Relaxed crystal structures

UAu4 (I4/m), relaxed in r2SCAN:
{"group": "I4/m", "cell": {"a": 6.641, "c": 4.581}, "sites": [["U", "2a", 0, 0, 0], ["Au", "8h", 0.1988, 0.4263, 0]]}
